Relaxed structures from a DFT study of an adlayer of CH on Ni/Si-terminated NiSi(010) (axes b < a < c)

They can include metastable forms and reference structures, such as a clean host or a free molecule. Learned potentials proposed many of the starting structures, and made any amorphous part.

A slab (C14H14Ni40Si40), relaxed in rev-vdW-DF2 with the first 32 atoms held:
108
Lattice="11.2008 0 0 -5.6004 10.3126 0 0 0 22.5" pbc="T T F"
Ni 1.742 0.04 6
Ni 7.342 0.04 6
Si -0.473 0.931 6
Si 5.128 0.931 6
Ni 1.058 2.618 6
Ni 6.659 2.618 6
Si 3.273 3.509 6
Si 8.873 3.509 6
Ni 1.742 5.196 6
Ni 7.343 5.196 6
Si -0.473 6.087 6
Si 5.128 6.087 6
Ni 1.058 7.774 6
Ni 6.659 7.774 6
Si -2.328 8.666 6
Si 3.273 8.666 6
Si 2.328 1.647 7.682
Si 7.928 1.647 7.682
Ni -1.058 2.538 7.682
Ni 4.542 2.538 7.682
Si 0.473 4.225 7.682
Si 6.073 4.225 7.682
Ni -1.742 5.117 7.682
Ni 3.858 5.117 7.682
Si -3.273 6.803 7.682
Si 2.328 6.803 7.682
Ni -1.058 7.695 7.682
Ni 4.542 7.695 7.682
Si 0.473 9.382 7.682
Si 6.073 9.382 7.682
Ni -1.742 10.273 7.682
Ni 3.858 10.273 7.682
Si 8.765 3.491 9.211
Ni 1.787 0.052 9.346
Ni 1.05 2.563 9.347
Ni 7.331 5.199 9.311
Si -0.388 6.012 9.255
Ni 1.102 7.774 9.34
Ni 6.618 7.837 9.31
Si -2.365 8.679 9.301
Ni 7.284 0.089 9.371
Si 5.059 0.974 9.385
Si 3.266 3.551 9.358
Ni 1.776 5.214 9.424
Si 5.12 6.132 9.385
Si 10.734 0.75 9.548
Ni 6.645 2.603 9.468
Si 3.367 8.862 9.452
Ni -1.173 2.517 10.742
Ni -1.102 7.453 10.799
Si 0.238 9.329 10.774
Si 0.37 4.148 10.945
Ni -1.762 5.023 10.874
Si -3.304 6.816 10.872
Si 2.566 6.932 10.911
Ni 4.456 2.595 11.016
Si 6.088 4.273 11.002
Si 2.292 1.69 11.075
Ni 3.944 5.144 11.097
Ni 4.66 7.864 11.071
Ni 3.86 0.047 11.163
Si -4.793 9.425 11.222
Si 7.81 1.521 11.331
Ni 2.188 9.611 11.815
Ni 10.112 0.204 11.858
C -0.932 8.755 12.242
Ni 1.66 5.274 12.312
Ni 0.933 7.59 12.299
Ni 0.633 2.377 12.598
Si 8.989 3.395 12.553
Ni 7.593 5.221 12.62
Ni 6.8 7.645 12.662
C 6.691 0.823 12.84
Si -1.273 6.13 12.766
Ni 1.971 0.253 12.895
Ni 6.576 3.003 12.934
Si 3.599 3.648 13.005
C 3.93 5.437 13.119
H -0.214 8.848 13.109
Si 4.779 0.867 13.174
Si -2.455 8.668 13.296
C 1.793 3.679 13.384
C 2.251 8.391 13.366
Si 4.118 8.552 13.436
C 0.402 6.081 13.455
H 3.17 6.091 13.585
C -2.743 6.848 13.719
H 7.176 0.789 13.831
Si 5.537 5.903 13.8
C 9.664 0.002 13.878
C 4.848 2.586 13.863
C -1.002 3.002 13.877
C 6.624 4.475 14.142
H 8.656 0.292 14.186
C 1.327 1.402 14.198
C -2.063 10.179 14.233
C 5.472 7.633 14.282
H 1.77 8.721 14.312
Si -0.483 1.332 14.354
H 1.515 3.913 14.423
H -0.649 3.838 14.494
H 0.641 6.123 14.529
H -2.881 6.64 14.791
H 1.985 1.885 14.925
H 4.85 2.697 14.962
H 7.178 4.264 15.069
H 5.956 8.124 15.133
H 3.328 0.136 15.273

A slab (C16H16Ni40Si40), relaxed in rev-vdW-DF2 with the first 32 atoms held:
112
Lattice="11.2008 0 0 -5.6004 10.3126 0 0 0 22.5" pbc="T T F"
Ni 1.742 0.04 6
Ni 7.342 0.04 6
Si -0.473 0.931 6
Si 5.128 0.931 6
Ni 1.058 2.618 6
Ni 6.659 2.618 6
Si 3.273 3.509 6
Si 8.873 3.509 6
Ni 1.742 5.196 6
Ni 7.343 5.196 6
Si -0.473 6.087 6
Si 5.128 6.087 6
Ni 1.058 7.774 6
Ni 6.659 7.774 6
Si -2.328 8.666 6
Si 3.273 8.666 6
Si 2.328 1.647 7.682
Si 7.928 1.647 7.682
Ni -1.058 2.538 7.682
Ni 4.542 2.538 7.682
Si 0.473 4.225 7.682
Si 6.073 4.225 7.682
Ni -1.742 5.117 7.682
Ni 3.858 5.117 7.682
Si -3.273 6.803 7.682
Si 2.328 6.803 7.682
Ni -1.058 7.695 7.682
Ni 4.542 7.695 7.682
Si 0.473 9.382 7.682
Si 6.073 9.382 7.682
Ni -1.742 10.273 7.682
Ni 3.858 10.273 7.682
Si -0.442 0.933 9.333
Si 5.158 0.933 9.333
Si 3.243 3.51 9.333
Si 8.844 3.509 9.333
Si -0.443 6.089 9.334
Si 5.158 6.089 9.333
Si -2.357 8.665 9.333
Si 3.243 8.665 9.333
Ni 1.761 0.051 9.381
Ni 7.361 0.051 9.38
Ni 1.039 2.634 9.38
Ni 6.639 2.634 9.381
Ni 1.76 5.208 9.381
Ni 7.361 5.207 9.381
Ni 1.039 7.79 9.38
Ni 6.64 7.79 9.38
Ni -1.135 2.498 10.944
Ni 4.466 2.498 10.942
Ni -1.669 5.079 10.942
Ni 3.931 5.079 10.941
Ni -1.135 7.654 10.943
Ni 4.466 7.654 10.942
Ni -1.668 10.236 10.941
Ni 3.932 10.235 10.94
Si 2.366 1.658 10.996
Si 7.966 1.657 10.996
Si 0.427 4.236 10.996
Si 6.026 4.237 10.996
Si -3.234 6.814 10.997
Si 2.366 6.815 10.997
Si 0.427 9.393 10.997
Si 6.028 9.392 10.996
Ni 0.846 2.56 12.646
Ni 6.446 2.558 12.645
Ni 1.951 5.133 12.644
Ni 7.551 5.137 12.644
Ni 0.846 7.716 12.646
Ni 6.447 7.714 12.646
Ni -3.649 10.29 12.643
Ni 1.951 10.29 12.644
Si 3.52 2.494 13.196
Si 9.122 2.494 13.194
Si -0.717 5.073 13.197
Si 4.886 5.072 13.197
Si 3.519 7.65 13.196
Si -2.081 7.651 13.198
Si -0.715 10.229 13.196
Si 4.884 10.229 13.195
C 0.711 0.986 13.681
C 6.312 0.987 13.684
C 2.091 3.562 13.683
C 7.692 3.563 13.68
C 0.711 6.144 13.682
C 6.312 6.143 13.685
C -3.511 8.719 13.684
C 2.09 8.719 13.684
C 3.358 0.754 13.798
C 8.958 0.755 13.799
C -0.557 3.336 13.806
C 5.044 3.334 13.806
C -2.243 5.911 13.801
C 3.358 5.91 13.799
C -0.557 8.492 13.806
C 5.043 8.491 13.805
H 0.938 1.12 14.752
H 6.54 1.122 14.755
H 1.868 3.7 14.755
H 7.47 3.7 14.752
H 0.939 6.278 14.754
H 6.54 6.278 14.756
H -3.734 8.858 14.755
H 1.868 8.857 14.756
H 3.178 0.604 14.878
H 8.779 0.607 14.879
H -0.376 3.188 14.886
H 5.225 3.187 14.886
H -2.423 5.761 14.881
H 3.178 5.759 14.879
H -0.376 8.345 14.886
H 5.223 8.345 14.885

A slab (C16H16Ni40Si40), relaxed in rev-vdW-DF2 with the first 32 atoms held:
112
Lattice="11.2008 0 0 -5.6004 10.3126 0 0 0 22.5" pbc="T T F"
Ni 1.742 0.04 6
Ni 7.342 0.04 6
Si -0.473 0.931 6
Si 5.128 0.931 6
Ni 1.058 2.618 6
Ni 6.659 2.618 6
Si 3.273 3.509 6
Si 8.873 3.509 6
Ni 1.742 5.196 6
Ni 7.343 5.196 6
Si -0.473 6.087 6
Si 5.128 6.087 6
Ni 1.058 7.774 6
Ni 6.659 7.774 6
Si -2.328 8.666 6
Si 3.273 8.666 6
Si 2.328 1.647 7.682
Si 7.928 1.647 7.682
Ni -1.058 2.538 7.682
Ni 4.542 2.538 7.682
Si 0.473 4.225 7.682
Si 6.073 4.225 7.682
Ni -1.742 5.117 7.682
Ni 3.858 5.117 7.682
Si -3.273 6.803 7.682
Si 2.328 6.803 7.682
Ni -1.058 7.695 7.682
Ni 4.542 7.695 7.682
Si 0.473 9.382 7.682
Si 6.073 9.382 7.682
Ni -1.742 10.273 7.682
Ni 3.858 10.273 7.682
Si 5.2 0.883 9.304
Si 8.864 3.547 9.348
Si 3.212 3.557 9.268
Ni 1.046 7.781 9.346
Ni 1.737 0.023 9.367
Ni 7.366 0.027 9.387
Si -0.461 0.906 9.353
Ni 1.033 2.648 9.363
Ni 6.665 2.636 9.356
Ni 1.741 5.232 9.408
Ni 7.368 5.221 9.387
Si -0.466 6.099 9.361
Si 5.145 6.079 9.363
Ni 6.642 7.779 9.358
Si -2.324 8.663 9.377
Si 3.268 8.662 9.354
Ni 4.513 2.524 10.743
Si 2.354 1.643 10.948
Ni -1.077 2.518 10.91
Ni -1.686 10.299 10.939
Si 7.971 1.663 10.981
Si 6.083 4.25 11.025
Ni -1.649 5.092 10.991
Ni 3.948 5.066 11.041
Si -3.211 6.855 10.997
Si 2.349 6.876 11.025
Ni 4.485 7.641 10.992
Ni -1.074 7.665 11.008
Si 0.449 9.366 11.027
Si 5.977 9.367 11.008
Ni 3.884 10.223 10.967
Si 0.461 4.261 11.071
Ni -3.657 10.174 12.506
Si 3.601 3.28 12.624
Ni 7.632 5.143 12.625
Ni 7.576 0.005 12.678
Ni 0.95 2.394 12.716
Ni 6.469 2.458 12.684
Ni 2.054 5.272 12.69
Ni 6.525 7.736 12.718
Ni 0.857 7.853 12.832
C 3.78 0.337 12.865
Si 9.4 2.468 13.108
Si 3.806 7.71 13.248
Si -0.413 5.031 13.32
Si 5.144 5.165 13.334
Si -1.737 7.597 13.291
H 3.642 1.319 13.357
C 7.874 3.471 13.521
Si 5.31 10.185 13.506
C 9.234 0.683 13.614
C 2.119 3.572 13.636
C -3.246 8.641 13.589
C 5.076 3.35 13.749
C -2.054 5.811 13.704
C 2.323 8.729 13.679
Si -0.28 10.041 13.65
C 3.554 5.978 13.838
C 6.57 6.206 13.818
C 1.127 0.948 13.901
C 6.513 1.066 13.95
C -0.363 3.284 13.931
C 0.884 6.217 13.864
C 5.249 8.462 14.093
C -0.403 8.364 14.328
H 7.683 3.6 14.604
H 9.015 0.551 14.697
H 2.121 3.608 14.736
H -3.415 8.839 14.665
H 1.675 1.073 14.846
H 4.925 3.051 14.797
H -2.234 5.592 14.777
H 2.216 8.897 14.769
H 6.981 1.281 14.92
H 3.322 5.853 14.913
H 1.208 6.305 14.91
H 6.909 6.335 14.855
H -0.213 3.096 15.006
H 5.469 8.196 15.136
H -0.113 8.042 15.333
